Relaxed point defects in MgCdZn2Se4 (I-42m)

Each is one defect in a periodic cell, named by the atoms that it adds and removes. Nearby atoms may have rearranged, and its site needn't be the most stable one. Unless it was free, the lattice is the bulk crystal's, which may come from another functional.

One Se vacancy (Cd6Mg6Se23Zn12, charge -1, atomic moments summing to 0.5 μB), relaxed in r2SCAN+rVV10:
47
Lattice="2.8974 -8.6923 -5.8869 2.8974 8.6923 -5.8869 8.6923 -2.8974 5.8869" pbc="T T T"
Zn 5.794 -2.898 -8.82
Se 4.401 1.476 -7.562
Se 7.277 -1.446 -7.498
Se 4.369 -4.347 -7.424
Mg 2.972 2.882 -5.96
Mg 3.093 -8.467 -5.908
Mg 8.585 -2.964 -5.907
Cd 5.743 -0.046 -5.88
Cd 5.247 -6.28 -5.546
Se 7.109 -4.473 -4.419
Se 13.212 -4.196 -4.38
Se 4.279 -1.522 -4.299
Se 10.055 -1.534 -4.344
Se 7.246 1.488 -4.313
Se 4.319 4.315 -4.333
Zn 3.517 -6.332 -2.987
Zn 8.662 -5.763 -2.995
Zn 5.809 -2.963 -2.969
Zn 11.627 -2.899 -2.983
Zn 8.675 -0.009 -2.968
Zn 5.413 -8.228 -2.928
Zn 2.934 0.023 -2.923
Zn 5.748 2.89 -2.902
Se 10.194 -10.13 -1.61
Se 7.235 -7.169 -1.556
Se 4.395 -4.415 -1.572
Se 10.189 -4.381 -1.62
Se 1.423 -1.402 -1.583
Se 7.181 -1.423 -1.592
Se 10.201 1.4 -1.618
Se 7.208 4.412 -1.6
Se 4.287 1.485 -1.492
Cd 8.719 -8.672 0.039
Mg 11.558 -5.858 -0.016
Mg 5.831 -5.76 0.04
Cd 2.948 -2.861 0.013
Cd 8.71 -2.89 -0.01
Mg 5.755 0.025 -0.009
Cd 8.778 2.973 -0.037
Se 10.222 -1.393 1.54
Se 7.247 1.465 1.523
Se 10.329 -7.356 1.638
Se 7.23 -4.342 1.623
Se 4.24 -1.228 1.629
Zn 8.791 -5.858 2.893
Zn 5.727 -2.776 2.913
Zn 8.736 0.066 2.921

Mg in place of one Se atom (Cd6Mg7Se23Zn12, charge -1, atomic moments summing to 0.5 μB), relaxed in r2SCAN+rVV10:
48
Lattice="2.8974 -8.6923 -5.8869 2.8974 8.6923 -5.8869 8.6923 -2.8974 5.8869" pbc="T T T"
Zn 8.118 -0.463 -9.247
Zn 5.666 2.848 -8.993
Zn 5.783 -2.85 -8.922
Se 4.165 -4.143 -7.685
Se 4.277 1.469 -7.466
Se 7.227 -1.72 -7.312
Cd 5.082 -6.136 -6.253
Cd 11.524 -0.108 -5.957
Cd 5.788 -0.038 -5.92
Mg 2.897 2.9 -5.875
Mg 8.632 -3.152 -5.809
Mg 3.491 -8.312 -5.441
Se 13.223 -4.119 -4.395
Se 7.302 1.474 -4.368
Se 4.35 4.339 -4.358
Se 7.074 -4.546 -4.323
Se 10.03 -1.574 -4.331
Se 4.28 -1.512 -4.32
Mg 5.334 -6.554 -3.536
Zn 5.799 -2.917 -2.97
Zn 11.609 -2.924 -2.979
Zn 8.687 -0.006 -2.968
Zn 5.841 2.911 -2.986
Zn 8.691 -5.801 -2.908
Zn 2.92 0.005 -2.927
Se 7.148 -7.234 -1.645
Se 4.374 -4.445 -1.621
Se 10.149 -4.348 -1.595
Se 7.173 -1.397 -1.604
Se 10.182 1.404 -1.581
Se 4.383 1.498 -1.637
Se 7.26 4.363 -1.582
Se 10.323 -10.224 -1.454
Se 1.43 -1.332 -1.496
Mg 5.866 -5.781 0.005
Mg 11.545 -5.808 -0.02
Cd 2.984 -2.838 -0.011
Cd 8.681 -2.85 -0.003
Mg 5.722 0.041 -0.043
Cd 8.806 2.968 0.041
Se 10.048 -7.182 1.528
Se 7.179 1.462 1.5
Se 7.254 -4.375 1.596
Se 4.511 -1.463 1.623
Se 10.167 -1.393 1.59
Zn 8.578 0.008 2.909
Zn 8.723 -5.733 3.025
Zn 5.918 -2.882 3.027
